Relaxed structures from a DFT study of one Al atom on free-standing graphene with a divacancy whose 4 rim atoms are replaced by N and O in turn

They can include metastable forms and reference structures, such as a clean host or a free molecule. Learned potentials proposed many of the starting structures, and made any amorphous part.

A slab (AlC66N2O2, net moment 1 μB), relaxed in r2SCAN+rVV10:
71
Lattice="14.7285 0 0 -7.3642 12.7552 0 0 0 14" pbc="T T F"
C 3.078 2.515 6.644
C 3.075 3.922 6.613
C 5.53 3.894 6.645
C 1.856 4.639 6.619
C 4.308 4.61 6.614
C 1.838 6.047 6.614
C 4.295 6.019 6.605
C 3.067 6.736 6.602
C 5.523 6.708 6.625
C 0.609 6.755 6.642
C 3.054 8.145 6.615
C 5.505 8.117 6.629
C 4.287 8.834 6.622
C 1.831 8.861 6.641
C 9.236 0.344 6.723
C 4.243 0.369 6.716
C 6.741 0.353 6.708
C 1.847 1.819 6.682
C 4.291 1.792 6.677
C 6.763 1.767 6.699
C 9.247 1.754 6.733
C 10.493 2.445 6.749
C 5.527 2.479 6.672
C 8.002 2.465 6.71
C 0.673 2.564 6.681
C -1.809 3.892 6.729
C 0.63 3.946 6.66
C 7.996 3.879 6.699
C 10.466 3.869 6.734
C -0.599 4.643 6.691
C 6.763 4.59 6.664
C 9.224 4.585 6.715
C 11.675 4.598 6.725
C -3.067 6.024 6.713
C -0.618 6.044 6.675
C 6.752 6 6.655
C 9.214 6.001 6.709
C 7.979 6.711 6.688
C 10.429 6.732 6.717
C -1.852 6.755 6.698
C 7.96 8.113 6.7
C -4.314 8.158 6.725
C -1.863 8.171 6.702
C 0.598 8.165 6.652
C 6.731 8.81 6.669
C -3.104 8.887 6.726
C -0.634 8.877 6.686
C 9.17 8.863 6.733
C 4.284 10.24 6.654
C 6.688 10.191 6.688
C -3.132 10.31 6.74
C -0.641 10.291 6.701
C 1.834 10.277 6.672
C 5.514 10.937 6.691
C -1.885 11.001 6.723
C 0.599 10.988 6.695
C 3.07 10.963 6.684
C -1.875 12.412 6.716
C 0.62 12.402 6.71
C 3.118 12.386 6.724
C 11.745 0.285 6.761
N 1.784 0.444 6.775
C 11.756 1.721 6.77
O -0.527 1.824 6.785
C 12.93 2.501 6.764
C -5.568 10.255 6.764
O 7.889 10.932 6.787
C -4.395 11.035 6.764
N 5.577 12.311 6.782
C -4.383 12.471 6.753
Al 0 0.001 7.398

A slab (AlC66N2O2), relaxed in r2SCAN+rVV10:
71
Lattice="14.7285 0 0 -7.3642 12.7552 0 0 0 14" pbc="T T F"
Al -0.002 0 6.998
C 9.235 0.341 7.004
C 11.73 0.295 7.001
C 4.245 0.371 7.005
C 6.743 0.356 7.005
N 1.771 0.455 7.008
C 11.754 1.714 7.007
O -0.5 1.811 7.014
C 1.858 1.841 7.014
C 4.302 1.793 7.009
C 6.768 1.765 7.008
C 9.248 1.751 7.007
C 10.492 2.444 7.008
C 3.087 2.524 7.013
C 5.53 2.476 7.009
C 8.005 2.464 7.008
C 12.918 2.503 7.01
C 0.692 2.581 7.017
C -1.805 3.893 7.011
C 3.078 3.925 7.014
C 5.535 3.894 7.01
C 8.002 3.875 7.009
C 10.469 3.867 7.009
C 0.633 3.961 7.015
C -0.602 4.65 7.012
C 1.857 4.644 7.014
C 4.312 4.612 7.01
C 6.765 4.587 7.008
C 9.227 4.58 7.008
C 11.678 4.598 7.009
C -3.065 6.026 7.007
C -0.621 6.049 7.008
C 4.298 6.017 7.006
C 6.754 5.996 7.004
C 9.218 5.997 7.005
C 1.839 6.054 7.009
C 3.064 6.738 7.005
C 5.523 6.702 7.002
C 7.983 6.707 7.002
C 10.426 6.73 7.005
C -1.856 6.758 7.006
C 0.607 6.759 7.006
C 3.05 8.143 7
C 5.505 8.111 6.996
C 7.964 8.106 6.996
C -4.317 8.157 7.002
C -1.866 8.176 7.003
C 0.596 8.169 7.002
C 4.283 8.83 6.996
C 6.728 8.795 6.992
C -3.108 8.889 7.002
C -0.641 8.881 7.001
C 1.826 8.861 7
C 9.166 8.862 6.997
C 4.275 10.232 6.995
C 6.669 10.174 6.988
C -5.557 10.253 6.995
C -3.131 10.312 7.001
C -0.644 10.292 7.001
C 1.831 10.28 6.999
C 5.503 10.915 6.991
O 7.862 10.944 6.983
C -4.393 11.042 6.999
C -1.887 11.004 7.001
C 0.593 10.99 7.001
C 3.059 10.963 6.998
N 5.59 12.301 6.995
C -1.874 12.414 7.003
C 0.619 12.4 7.003
C 3.117 12.384 7.001
C -4.368 12.461 7.003

A slab (C66N2O2), relaxed in r2SCAN+rVV10:
70
Lattice="14.7285 0 0 -7.3642 12.7552 0 0 0 14" pbc="T T F"
C 11.713 0.286 0.013
N 1.817 0.421 0.009
C 4.252 0.392 0.009
C 6.721 0.37 0.01
C 9.202 0.354 0.012
C 11.731 1.746 0.012
C 1.819 1.768 0.005
C 4.27 1.803 0.005
C 6.739 1.786 0.009
C 9.223 1.776 0.012
O -0.599 1.857 0.007
C 0.593 2.523 0.005
C 3.039 2.512 0.003
C 5.511 2.5 0.006
C 7.984 2.486 0.011
C 10.471 2.465 0.013
C 12.922 2.503 0.01
C -1.842 3.916 0.012
C 0.603 3.918 0.005
C 3.049 3.924 0.002
C 5.509 3.915 0.006
C 7.973 3.903 0.012
C 10.437 3.888 0.016
C -0.63 4.638 0.01
C 1.828 4.631 0.004
C 4.281 4.625 0.004
C 6.739 4.617 0.01
C 9.201 4.604 0.016
C 11.649 4.615 0.016
C -3.09 6.038 0.019
C -0.641 6.047 0.012
C 1.815 6.045 0.006
C 4.274 6.037 0.006
C 6.729 6.028 0.013
C 9.191 6.027 0.019
C 3.042 6.748 0.007
C 5.5 6.74 0.011
C 7.957 6.737 0.018
C 10.406 6.747 0.021
C -1.875 6.758 0.017
C 0.586 6.757 0.01
C 7.945 8.147 0.02
C -4.334 8.17 0.021
C -1.885 8.181 0.018
C 0.577 8.168 0.013
C 3.034 8.16 0.01
C 5.487 8.154 0.013
C -3.122 8.897 0.02
C -0.658 8.882 0.016
C 1.806 8.87 0.012
C 4.266 8.861 0.012
C 6.713 8.867 0.017
C 9.158 8.868 0.021
C -5.607 10.282 0.019
C -3.156 10.32 0.017
C -0.669 10.299 0.015
C 1.805 10.285 0.013
C 4.276 10.273 0.013
C 6.723 10.261 0.017
O 7.914 10.927 0.019
C -4.415 11.039 0.016
C -1.907 11.009 0.015
C 0.576 10.998 0.013
C 3.045 10.982 0.013
C 5.496 11.016 0.015
C -1.886 12.431 0.012
C 0.594 12.415 0.012
C 3.064 12.392 0.012
N 5.498 12.364 0.015
C -4.398 12.499 0.011
